Relaxed structures from a DFT study of Ti substituting for Si at the coincidence interface of C54 TiSi2(001) with Ta-terminated WC-type TaN(0001)

They can include metastable forms and reference structures, such as a clean host or a free molecule. Learned potentials proposed many of the starting structures, and made any amorphous part.

A periodic cell (N57Si83Ta76Ti43), relaxed in r2SCAN with the first 59 atoms held:
259
Lattice="11.873 4.1324 0 2.3153 12.3972 0 0.4343 0.3208 24.1686" pbc="T T T"
Si 9.677 5.184 0.043
Si 1.862 6.778 0.019
Si 11.534 9.243 0.044
Si 6.886 9.517 0.03
Si 9.254 13.651 0
Si 4.654 2.365 0.056
Si 4.646 5.151 0.074
Si 6.914 6.719 0.055
Si 11.966 6.687 0.053
Ti 7.105 4.066 0.214
Ti 4.449 7.797 0.209
Si 2.211 9.549 0.192
Ti 6.93 12.13 0.25
Si 11.642 14.684 0.176
Ti 2.358 3.856 0.275
Ti 9.185 8.05 0.252
Ti 11.47 12.011 0.262
Ti 2.332 12.211 0.251
Si 2.337 1.17 0.476
Si 9.191 10.695 0.472
N 4.454 2.196 20.539
N 1.575 2.393 20.547
N 8.96 4.377 20.502
N 6.085 4.59 20.497
N 3.201 4.788 20.518
N 10.556 6.762 20.51
N 7.686 6.989 20.485
N 4.837 7.207 20.481
N 1.982 7.398 20.511
N 12.201 9.172 20.499
N 9.325 9.377 20.541
N 6.466 9.595 20.469
N 3.54 9.807 20.475
N 8.063 11.978 20.526
N 5.159 12.203 20.525
N 12.563 14.166 20.527
N 9.671 14.342 20.477
N 14.159 16.542 20.509
N 10.945 11.767 20.552
Ta 7.452 3.585 21.884
Ta 4.952 8.907 21.865
Ta 6.556 11.261 21.943
Ta 8.157 13.649 21.947
Ta 4.6 3.892 22.011
Ta 1.677 4.059 21.974
Ta 11.893 5.793 21.985
Ta 8.993 6.063 21.969
Ta 6.201 6.26 21.992
Ta 3.402 6.442 21.974
Ta 10.73 8.451 21.969
Ta 7.803 8.623 21.984
Ta 2.095 9.028 22.011
Ta 12.369 10.837 21.98
Ta 3.634 11.432 21.972
Ta 11.091 13.462 21.982
Ta 12.641 15.888 22.016
Ta 2.965 1.464 22.104
Ta 9.436 11.041 22.095
Si 5.025 10.939 24.163
Ti 3.344 5.918 2.217
Ti 8.168 5.921 2.2
Si 8.236 3.178 2.291
Si 0.961 4.54 2.292
Si 5.736 4.522 2.277
Si 10.526 4.496 2.309
Si 5.782 7.326 2.287
Si 10.553 7.288 2.267
Si 3.278 8.657 2.295
Ti 5.706 10.044 2.282
Si 12.845 11.465 2.319
Ti 8.112 14.192 2.302
Ti 1.013 1.809 2.399
Si 3.465 3.145 2.385
Si 8.035 8.691 2.35
Ti 10.499 10.013 2.385
Si 3.404 11.443 2.388
Si 8.08 11.459 2.417
Si 5.746 12.776 2.425
Si 10.412 12.786 2.379
Ti 12.848 14.182 2.368
Si 5.785 3.204 4.449
Si 3.33 4.542 4.448
Si 8.089 4.539 4.407
Ti 5.728 5.92 4.43
Ti 10.515 5.908 4.436
Si 3.381 7.292 4.437
Si 8.162 7.285 4.405
Si 5.647 8.637 4.427
Ti 10.454 14.209 4.444
Si 0.979 0.379 4.492
Ti 3.385 1.788 4.518
Si 1.035 3.207 4.5
Si 10.452 8.614 4.481
Ti 3.326 10.021 4.47
Ti 8.086 10.031 4.483
Ti 12.845 10.043 4.46
Si 5.724 11.407 4.479
Si 10.491 11.432 4.469
Si 8.043 12.826 4.485
Si 12.803 12.779 4.469
Si 12.86 15.572 4.483
Si 9.244 6.537 6.548
Ti 6.899 7.963 6.52
Si 2.134 2.45 6.635
Si 6.902 2.488 6.557
Ti 4.548 3.835 6.622
Ti 9.29 3.841 6.597
Si 2.193 5.192 6.591
Si 6.954 5.241 6.563
Si 11.711 5.238 6.607
Si 4.48 6.579 6.599
Ti 2.135 7.951 6.606
Ti 11.653 7.953 6.637
Si 4.534 9.348 6.614
Si 9.308 9.345 6.579
Si 2.117 10.711 6.603
Si 6.871 10.734 6.567
Si 11.613 10.701 6.588
Ti 4.521 12.101 6.6
Ti 9.261 12.108 6.559
Si 6.929 13.49 6.636
Si 11.643 13.502 6.55
Si 6.778 6.62 8.637
Si 6.858 9.367 8.598
Si 9.242 13.508 8.583
Si 2.287 1.075 8.719
Ti 6.939 3.908 8.726
Si 2.126 6.522 8.694
Ti 9.304 7.901 8.661
Si 2.11 9.362 8.722
Si 4.497 10.705 8.705
Si 9.194 10.713 8.661
Ti 11.564 12.111 8.681
Si 11.546 14.849 8.706
Ti 14.039 16.234 8.708
Si 4.658 2.405 8.813
Ti 2.184 3.807 8.79
Si 9.357 5.207 8.788
Si 4.566 5.257 8.769
Si 11.63 6.539 8.811
Ti 4.456 7.992 8.813
Si 11.611 9.366 8.753
Ti 6.883 12.073 8.772
Si 7.981 8.59 10.555
Si 12.661 11.158 10.642
Ti 1.266 1.965 10.828
Ti 7.88 6.032 10.78
Ti 10.18 9.851 10.805
Ti 5.879 10.046 10.812
Ti 3.19 10.374 10.802
Ti 12.534 13.935 10.827
Ti 8.858 14.564 10.801
Ti 3.052 5.397 10.861
Si 3.761 2.784 11.044
Si 8.902 3.742 11.018
Si 5.658 4.647 11.007
Si 10.261 7.125 11.048
Si 5.137 12.366 11.048
Si 5.793 7.51 11.067
Si 12.398 8.664 11.097
Si 8.001 11.886 11.137
Si 10.478 12.331 11.108
Si 11.434 4.255 11.205
Si 3.282 7.944 11.192
Ta 7.819 8.642 13.13
Ta 9.117 6.015 13.24
Ta 12.329 10.805 13.181
Ta 3.718 11.541 13.238
Ta 2.977 1.502 13.274
Ta 7.45 3.67 13.252
Ta 4.589 3.854 13.271
Ta 1.761 4.071 13.309
Ta 11.952 5.833 13.294
Ta 6.201 6.218 13.264
Ta 10.733 8.444 13.28
Ta 4.94 8.879 13.264
Ta 2.079 9.086 13.274
Ta 9.454 11.055 13.283
Ta 6.556 11.29 13.299
Ta 11.042 13.481 13.306
Ta 8.17 13.635 13.294
Ta 12.667 15.773 13.298
Ta 3.338 6.475 13.352
N 8.966 4.362 14.737
N 6.092 4.586 14.742
N 10.583 6.781 14.747
N 7.718 6.978 14.679
N 4.848 7.204 14.745
N 1.946 7.415 14.741
N 12.232 9.156 14.729
N 9.327 9.376 14.7
N 6.453 9.592 14.699
N 3.563 9.831 14.724
N 10.952 11.768 14.723
N 5.184 12.22 14.75
N 9.656 14.384 14.746
N 14.17 16.553 14.74
N 4.479 2.201 14.756
N 1.598 2.406 14.752
N 3.225 4.804 14.772
N 8.066 11.98 14.753
N 12.563 14.145 14.758
Ta 7.83 8.648 16.136
Ta 2.977 1.472 16.191
Ta 7.475 3.643 16.17
Ta 4.594 3.861 16.188
Ta 1.715 4.078 16.189
Ta 11.966 5.823 16.182
Ta 9.088 6.041 16.159
Ta 6.215 6.26 16.164
Ta 3.334 6.474 16.19
Ta 10.705 8.434 16.172
Ta 4.952 8.871 16.157
Ta 2.067 9.083 16.175
Ta 12.325 10.824 16.166
Ta 9.444 11.037 16.177
Ta 6.564 11.258 16.173
Ta 3.678 11.48 16.169
Ta 11.056 13.429 16.182
Ta 8.173 13.649 16.185
Ta 12.668 15.826 16.18
N 4.471 2.192 17.64
N 1.592 2.41 17.641
N 8.971 4.372 17.617
N 6.092 4.587 17.621
N 3.211 4.801 17.635
N 10.583 6.766 17.622
N 7.71 6.986 17.608
N 4.833 7.2 17.613
N 1.946 7.415 17.625
N 12.203 9.159 17.626
N 9.323 9.376 17.618
N 6.45 9.591 17.605
N 3.562 9.812 17.613
N 10.941 11.76 17.628
N 8.063 11.979 17.629
N 5.174 12.205 17.63
N 12.556 14.156 17.629
N 9.673 14.37 17.625
N 14.166 16.551 17.627
Ta 4.946 8.868 19.046
Ta 2.967 1.468 19.104
Ta 7.47 3.641 19.059
Ta 4.586 3.857 19.084
Ta 1.705 4.076 19.086
Ta 11.957 5.821 19.083
Ta 9.083 6.039 19.065
Ta 6.205 6.254 19.059
Ta 3.33 6.467 19.074
Ta 10.7 8.434 19.076
Ta 7.828 8.655 19.058
Ta 2.062 9.082 19.075
Ta 12.323 10.822 19.078
Ta 9.445 11.039 19.096
Ta 6.56 11.26 19.068
Ta 3.672 11.478 19.07
Ta 11.057 13.424 19.079
Ta 8.171 13.643 19.077
Ta 12.664 15.822 19.078

A periodic cell (N57Si83Ta76Ti43), relaxed in r2SCAN with the first 59 atoms held:
259
Lattice="11.873 4.1324 0 2.3153 12.3972 0 0.4343 0.3208 24.1686" pbc="T T T"
Si 9.677 5.184 0.043
Si 1.862 6.778 0.019
Si 11.534 9.243 0.044
Si 6.886 9.517 0.03
Si 9.254 13.651 0
Si 4.654 2.365 0.056
Si 4.646 5.151 0.074
Si 6.914 6.719 0.055
Si 11.966 6.687 0.053
Ti 7.105 4.066 0.214
Ti 4.449 7.797 0.209
Si 2.211 9.549 0.192
Ti 6.93 12.13 0.25
Si 11.642 14.684 0.176
Ti 2.358 3.856 0.275
Ti 9.185 8.05 0.252
Ti 11.47 12.011 0.262
Ti 2.332 12.211 0.251
Si 2.337 1.17 0.476
Si 9.191 10.695 0.472
N 4.454 2.196 20.539
N 1.575 2.393 20.547
N 8.96 4.377 20.502
N 6.085 4.59 20.497
N 3.201 4.788 20.518
N 10.556 6.762 20.51
N 7.686 6.989 20.485
N 4.837 7.207 20.481
N 1.982 7.398 20.511
N 12.201 9.172 20.499
N 9.325 9.377 20.541
N 6.466 9.595 20.469
N 3.54 9.807 20.475
N 8.063 11.978 20.526
N 5.159 12.203 20.525
N 12.563 14.166 20.527
N 9.671 14.342 20.477
N 14.159 16.542 20.509
N 10.945 11.767 20.552
Ta 7.452 3.585 21.884
Ta 4.952 8.907 21.865
Ta 6.556 11.261 21.943
Ta 8.157 13.649 21.947
Ta 4.6 3.892 22.011
Ta 1.677 4.059 21.974
Ta 11.893 5.793 21.985
Ta 8.993 6.063 21.969
Ta 6.201 6.26 21.992
Ta 3.402 6.442 21.974
Ta 10.73 8.451 21.969
Ta 7.803 8.623 21.984
Ta 2.095 9.028 22.011
Ta 12.369 10.837 21.98
Ta 3.634 11.432 21.972
Ta 11.091 13.462 21.982
Ta 12.641 15.888 22.016
Ta 2.965 1.464 22.104
Ta 9.436 11.041 22.095
Si 5.025 10.939 24.163
Ti 3.34 5.938 2.187
Ti 8.168 5.927 2.198
Si 8.226 3.177 2.3
Si 5.734 4.522 2.266
Si 10.522 4.509 2.303
Si 0.956 4.567 2.278
Si 5.781 7.325 2.27
Si 10.545 7.306 2.267
Si 3.271 8.669 2.288
Si 8.033 8.703 2.345
Ti 5.701 10.052 2.268
Si 12.842 11.487 2.326
Ti 8.111 14.192 2.286
Ti 1.007 1.829 2.385
Si 3.469 3.159 2.352
Ti 10.494 10.034 2.397
Si 3.4 11.457 2.379
Si 8.08 11.461 2.415
Si 5.75 12.775 2.405
Si 10.411 12.8 2.396
Ti 12.845 14.193 2.374
Si 5.802 3.196 4.407
Si 8.078 4.548 4.415
Si 3.271 4.576 4.376
Ti 5.703 5.921 4.407
Ti 10.487 5.927 4.429
Si 3.347 7.308 4.41
Si 8.141 7.295 4.396
Si 5.647 8.646 4.387
Si 5.703 11.41 4.447
Si 0.944 0.409 4.464
Ti 3.361 1.806 4.454
Si 0.984 3.24 4.473
Si 10.422 8.634 4.495
Ti 3.298 10.037 4.451
Ti 8.063 10.045 4.483
Ti 12.805 10.075 4.46
Si 10.461 11.457 4.507
Si 8.044 12.828 4.474
Si 12.768 12.809 4.499
Ti 10.437 14.221 4.482
Si 12.822 15.598 4.482
Si 2.127 2.502 6.539
Ti 4.52 3.887 6.452
Si 6.921 5.243 6.542
Si 9.231 6.585 6.549
Ti 6.883 7.998 6.492
Si 4.527 9.291 6.512
Ti 4.5 12.128 6.532
Si 6.87 13.507 6.542
Si 6.872 2.488 6.613
Ti 9.272 3.87 6.62
Si 2.17 5.242 6.57
Si 11.694 5.291 6.599
Si 4.463 6.595 6.557
Ti 2.122 7.957 6.6
Si 9.297 9.401 6.592
Si 6.845 10.766 6.559
Si 11.578 10.758 6.631
Ti 9.219 12.152 6.619
Si 11.612 13.53 6.647
Si 13.96 14.88 6.566
Ti 11.639 7.996 6.653
Si 4.405 2.543 8.488
Si 4.542 10.632 8.535
Si 2.178 1.133 8.578
Si 4.481 5.213 8.624
Si 6.77 6.622 8.561
Si 6.866 9.382 8.595
Ti 2.079 3.847 8.693
Ti 9.266 7.958 8.675
Si 2.138 9.407 8.652
Si 9.141 10.767 8.734
Ti 6.804 12.125 8.726
Ti 13.957 16.279 8.69
Ti 6.869 3.885 8.764
Si 9.248 5.31 8.751
Si 2.034 6.511 8.788
Ti 4.465 7.971 8.765
Si 11.636 9.437 8.797
Ti 11.613 12.163 8.812
Si 9.079 13.572 8.754
Si 11.51 14.883 8.787
Si 11.575 6.584 8.862
Si 3.621 11.472 10.469
Si 7.915 8.666 10.573
Ti 1.413 1.845 10.807
Ti 4.953 2.073 10.78
Ti 7.751 6.159 10.772
Ti 10.176 9.879 10.829
Ti 5.768 9.993 10.793
Ti 12.973 14.29 10.83
Ti 3.24 5.249 10.852
Ti 10.062 14.348 10.921
Si 1.684 7.418 11.037
Si 12.443 8.563 11.022
Si 9.017 4.054 11.076
Si 5.906 4.402 11.119
Si 5.226 7.275 11.124
Si 10.053 7.295 11.076
Si 8.274 11.953 11.064
Si 11.351 4.465 11.243
Si 3.453 9.15 11.178
Si 5.711 12.492 11.16
Si 11.217 12.104 11.295
Ta 7.859 8.64 13.138
Ta 3.675 11.461 13.128
Ta 9.123 6.009 13.224
Ta 3.014 1.485 13.293
Ta 7.477 3.644 13.265
Ta 4.584 3.845 13.291
Ta 1.783 4.04 13.289
Ta 12.001 5.836 13.303
Ta 6.197 6.224 13.251
Ta 3.332 6.492 13.275
Ta 10.762 8.427 13.285
Ta 4.966 8.871 13.317
Ta 2.029 9.05 13.333
Ta 12.353 10.769 13.259
Ta 9.489 11.068 13.278
Ta 6.596 11.256 13.302
Ta 8.203 13.646 13.293
Ta 12.66 15.781 13.341
Ta 11.081 13.452 13.399
N 6.095 4.578 14.747
N 3.227 4.812 14.748
N 10.598 6.765 14.746
N 7.731 6.968 14.677
N 4.846 7.186 14.743
N 9.344 9.368 14.701
N 6.473 9.581 14.716
N 3.564 9.812 14.723
N 5.183 12.187 14.714
N 14.187 16.539 14.728
N 4.5 2.187 14.761
N 1.616 2.402 14.761
N 8.973 4.366 14.757
N 1.952 7.395 14.771
N 12.239 9.131 14.756
N 10.967 11.745 14.77
N 8.082 11.975 14.76
N 12.579 14.152 14.816
N 9.681 14.38 14.773
Ta 7.841 8.64 16.14
Ta 2.987 1.46 16.188
Ta 7.479 3.642 16.181
Ta 4.601 3.855 16.187
Ta 1.725 4.07 16.189
Ta 11.979 5.814 16.183
Ta 9.096 6.037 16.161
Ta 6.223 6.252 16.161
Ta 3.342 6.464 16.181
Ta 10.714 8.423 16.177
Ta 4.959 8.86 16.167
Ta 2.077 9.074 16.2
Ta 12.334 10.809 16.192
Ta 9.452 11.028 16.186
Ta 6.572 11.249 16.171
Ta 3.688 11.471 16.156
Ta 11.064 13.423 16.218
Ta 8.182 13.642 16.191
Ta 12.679 15.825 16.199
N 4.476 2.187 17.641
N 1.6 2.403 17.641
N 8.977 4.37 17.625
N 6.095 4.585 17.624
N 3.217 4.797 17.635
N 10.591 6.759 17.625
N 7.715 6.981 17.61
N 4.838 7.193 17.614
N 1.956 7.406 17.636
N 12.211 9.148 17.635
N 9.329 9.369 17.623
N 6.457 9.586 17.609
N 3.57 9.81 17.618
N 10.945 11.752 17.645
N 8.067 11.972 17.632
N 5.178 12.197 17.626
N 12.564 14.153 17.648
N 9.675 14.367 17.638
N 14.177 16.546 17.629
Ta 4.95 8.865 19.048
Ta 2.97 1.464 19.103
Ta 7.472 3.639 19.063
Ta 4.589 3.854 19.084
Ta 1.71 4.072 19.087
Ta 11.962 5.818 19.083
Ta 9.086 6.037 19.067
Ta 6.208 6.252 19.059
Ta 3.334 6.462 19.075
Ta 10.704 8.43 19.078
Ta 7.831 8.651 19.059
Ta 2.067 9.079 19.082
Ta 12.327 10.817 19.087
Ta 9.447 11.035 19.101
Ta 6.562 11.257 19.068
Ta 3.677 11.475 19.068
Ta 11.059 13.422 19.09
Ta 8.172 13.64 19.08
Ta 12.668 15.821 19.084

A periodic cell (N57Si83Ta76Ti43), relaxed in r2SCAN with the first 59 atoms held:
259
Lattice="11.873 4.1324 0 2.3153 12.3972 0 0.4343 0.3208 24.1686" pbc="T T T"
Si 9.677 5.184 0.043
Si 1.862 6.778 0.019
Si 11.534 9.243 0.044
Si 6.886 9.517 0.03
Si 9.254 13.651 0
Si 4.654 2.365 0.056
Si 4.646 5.151 0.074
Si 6.914 6.719 0.055
Si 11.966 6.687 0.053
Ti 7.105 4.066 0.214
Ti 4.449 7.797 0.209
Si 2.211 9.549 0.192
Ti 6.93 12.13 0.25
Si 11.642 14.684 0.176
Ti 2.358 3.856 0.275
Ti 9.185 8.05 0.252
Ti 11.47 12.011 0.262
Ti 2.332 12.211 0.251
Si 2.337 1.17 0.476
Si 9.191 10.695 0.472
N 4.454 2.196 20.539
N 1.575 2.393 20.547
N 8.96 4.377 20.502
N 6.085 4.59 20.497
N 3.201 4.788 20.518
N 10.556 6.762 20.51
N 7.686 6.989 20.485
N 4.837 7.207 20.481
N 1.982 7.398 20.511
N 12.201 9.172 20.499
N 9.325 9.377 20.541
N 6.466 9.595 20.469
N 3.54 9.807 20.475
N 8.063 11.978 20.526
N 5.159 12.203 20.525
N 12.563 14.166 20.527
N 9.671 14.342 20.477
N 14.159 16.542 20.509
N 10.945 11.767 20.552
Ta 7.452 3.585 21.884
Ta 4.952 8.907 21.865
Ta 6.556 11.261 21.943
Ta 8.157 13.649 21.947
Ta 4.6 3.892 22.011
Ta 1.677 4.059 21.974
Ta 11.893 5.793 21.985
Ta 8.993 6.063 21.969
Ta 6.201 6.26 21.992
Ta 3.402 6.442 21.974
Ta 10.73 8.451 21.969
Ta 7.803 8.623 21.984
Ta 2.095 9.028 22.011
Ta 12.369 10.837 21.98
Ta 3.634 11.432 21.972
Ta 11.091 13.462 21.982
Ta 12.641 15.888 22.016
Ta 2.965 1.464 22.104
Ta 9.436 11.041 22.095
Si 5.025 10.939 24.163
Ti 3.359 5.937 2.216
Ti 8.182 5.942 2.208
Si 8.25 3.201 2.3
Si 5.75 4.539 2.286
Si 10.541 4.52 2.309
Si 0.975 4.564 2.286
Si 5.795 7.34 2.287
Si 10.565 7.313 2.266
Si 3.294 8.674 2.298
Ti 5.722 10.065 2.284
Si 12.857 11.492 2.318
Ti 8.13 14.215 2.302
Ti 1.027 1.835 2.394
Si 3.485 3.171 2.383
Si 8.053 8.71 2.361
Ti 10.513 10.039 2.384
Si 3.421 11.466 2.381
Si 8.094 11.482 2.416
Si 5.763 12.801 2.425
Si 10.434 12.814 2.389
Ti 12.867 14.206 2.366
Si 8.111 4.567 4.431
Ti 5.759 5.939 4.444
Ti 10.532 5.939 4.433
Si 3.415 7.311 4.43
Si 8.183 7.312 4.426
Si 5.694 8.661 4.431
Ti 12.877 10.066 4.449
Si 1.003 0.415 4.479
Ti 3.406 1.818 4.516
Si 1.061 3.233 4.498
Si 5.817 3.23 4.456
Si 3.349 4.569 4.45
Si 10.469 8.642 4.479
Ti 3.356 10.049 4.464
Ti 8.109 10.068 4.492
Si 5.753 11.431 4.478
Si 10.516 11.46 4.468
Si 12.83 12.816 4.468
Si 8.068 12.854 4.486
Ti 10.469 14.241 4.464
Si 12.874 15.599 4.476
Si 2.165 2.507 6.641
Si 6.927 2.526 6.613
Ti 4.577 3.883 6.608
Ti 9.345 3.889 6.607
Si 2.228 5.255 6.624
Si 6.995 5.268 6.606
Si 11.752 5.298 6.578
Si 4.511 6.598 6.6
Si 9.286 6.585 6.574
Ti 2.173 7.982 6.583
Ti 6.941 8.011 6.553
Ti 11.687 8.003 6.621
Si 4.59 9.369 6.569
Si 9.352 9.4 6.583
Si 11.647 10.735 6.565
Si 2.145 10.752 6.579
Si 6.901 10.792 6.593
Ti 4.55 12.149 6.575
Ti 9.302 12.161 6.553
Si 6.966 13.552 6.627
Si 11.683 13.553 6.555
Si 6.933 9.434 8.648
Ti 11.723 12.158 8.62
Si 2.305 1.099 8.711
Si 6.86 6.651 8.691
Ti 9.333 7.996 8.681
Si 2.245 9.403 8.675
Si 11.691 9.424 8.743
Si 4.586 10.73 8.652
Si 9.338 10.82 8.699
Si 9.368 13.588 8.665
Ti 14.035 16.301 8.678
Si 4.57 2.491 8.756
Ti 2.179 3.875 8.846
Ti 6.987 3.911 8.835
Si 4.608 5.286 8.775
Si 9.38 5.254 8.792
Si 2.095 6.627 8.767
Si 11.659 6.626 8.787
Ti 4.541 8.001 8.768
Ti 6.992 12.157 8.797
Si 11.669 14.867 8.769
Si 7.976 8.62 10.595
Si 3.474 11.515 10.602
Ti 1.169 1.798 10.809
Ti 7.997 5.973 10.808
Ti 10.256 9.856 10.839
Ti 5.746 10.072 10.829
Ti 10.235 12.553 10.822
Ti 13.049 14.294 10.819
Ti 8.194 14.413 10.828
Ti 3.211 5.729 10.857
Si 12.778 11.659 10.87
Si 3.45 3.099 11
Si 10.757 4.621 11.03
Si 5.709 4.668 11.01
Si 10.356 7.152 11.032
Si 5.694 7.451 11.043
Si 5.763 12.715 11.017
Si 3.378 8.512 11.062
Si 12.548 8.811 11.056
Si 10.753 15.222 11.082
Si 7.978 11.502 11.187
Ta 3.668 11.476 13.144
Ta 2.996 1.504 13.244
Ta 4.592 3.858 13.249
Ta 7.816 8.642 13.15
Ta 12.327 10.765 13.215
Ta 7.384 3.674 13.267
Ta 1.784 4.046 13.279
Ta 11.94 5.798 13.281
Ta 9.117 6.05 13.272
Ta 6.191 6.227 13.254
Ta 10.752 8.425 13.277
Ta 4.938 8.859 13.296
Ta 2.038 9.041 13.268
Ta 9.46 11.031 13.313
Ta 6.515 11.247 13.331
Ta 11.067 13.475 13.26
Ta 8.172 13.559 13.332
Ta 12.598 15.803 13.259
Ta 3.339 6.508 13.375
N 4.473 2.19 14.748
N 1.59 2.394 14.737
N 8.945 4.366 14.73
N 6.071 4.589 14.75
N 7.711 6.978 14.699
N 12.239 9.133 14.735
N 9.33 9.353 14.715
N 6.449 9.577 14.726
N 3.548 9.811 14.715
N 10.949 11.76 14.725
N 5.153 12.207 14.724
N 12.556 14.146 14.738
N 9.667 14.37 14.733
N 14.153 16.53 14.703
N 3.221 4.807 14.762
N 10.589 6.77 14.755
N 4.85 7.199 14.767
N 1.926 7.407 14.758
N 8.061 11.946 14.777
Ta 3.666 11.472 16.149
Ta 2.97 1.462 16.178
Ta 7.467 3.636 16.167
Ta 4.586 3.853 16.183
Ta 1.712 4.067 16.181
Ta 11.964 5.812 16.172
Ta 9.084 6.035 16.165
Ta 6.21 6.255 16.171
Ta 3.327 6.468 16.192
Ta 10.708 8.422 16.175
Ta 7.829 8.64 16.15
Ta 4.943 8.865 16.168
Ta 2.057 9.079 16.172
Ta 12.32 10.814 16.172
Ta 9.442 11.025 16.187
Ta 6.554 11.25 16.182
Ta 11.051 13.421 16.172
Ta 8.169 13.64 16.185
Ta 12.659 15.82 16.165
N 4.466 2.186 17.635
N 1.59 2.402 17.635
N 8.967 4.365 17.615
N 6.086 4.582 17.62
N 3.207 4.795 17.634
N 10.583 6.758 17.624
N 7.706 6.98 17.614
N 4.828 7.195 17.619
N 1.943 7.411 17.628
N 12.204 9.15 17.628
N 9.323 9.368 17.625
N 6.446 9.587 17.613
N 3.554 9.811 17.61
N 10.94 11.757 17.63
N 8.059 11.974 17.633
N 5.165 12.2 17.624
N 12.551 14.153 17.622
N 9.67 14.365 17.622
N 14.161 16.544 17.617
Ta 4.942 8.866 19.049
Ta 2.965 1.465 19.1
Ta 7.467 3.637 19.058
Ta 4.584 3.853 19.082
Ta 1.705 4.072 19.084
Ta 11.957 5.816 19.079
Ta 9.082 6.035 19.067
Ta 6.203 6.251 19.062
Ta 3.328 6.463 19.076
Ta 10.7 8.43 19.078
Ta 7.826 8.652 19.062
Ta 2.059 9.081 19.073
Ta 12.322 10.819 19.08
Ta 9.444 11.036 19.099
Ta 6.556 11.258 19.07
Ta 3.669 11.476 19.065
Ta 11.055 13.422 19.077
Ta 8.168 13.641 19.076
Ta 12.662 15.819 19.074
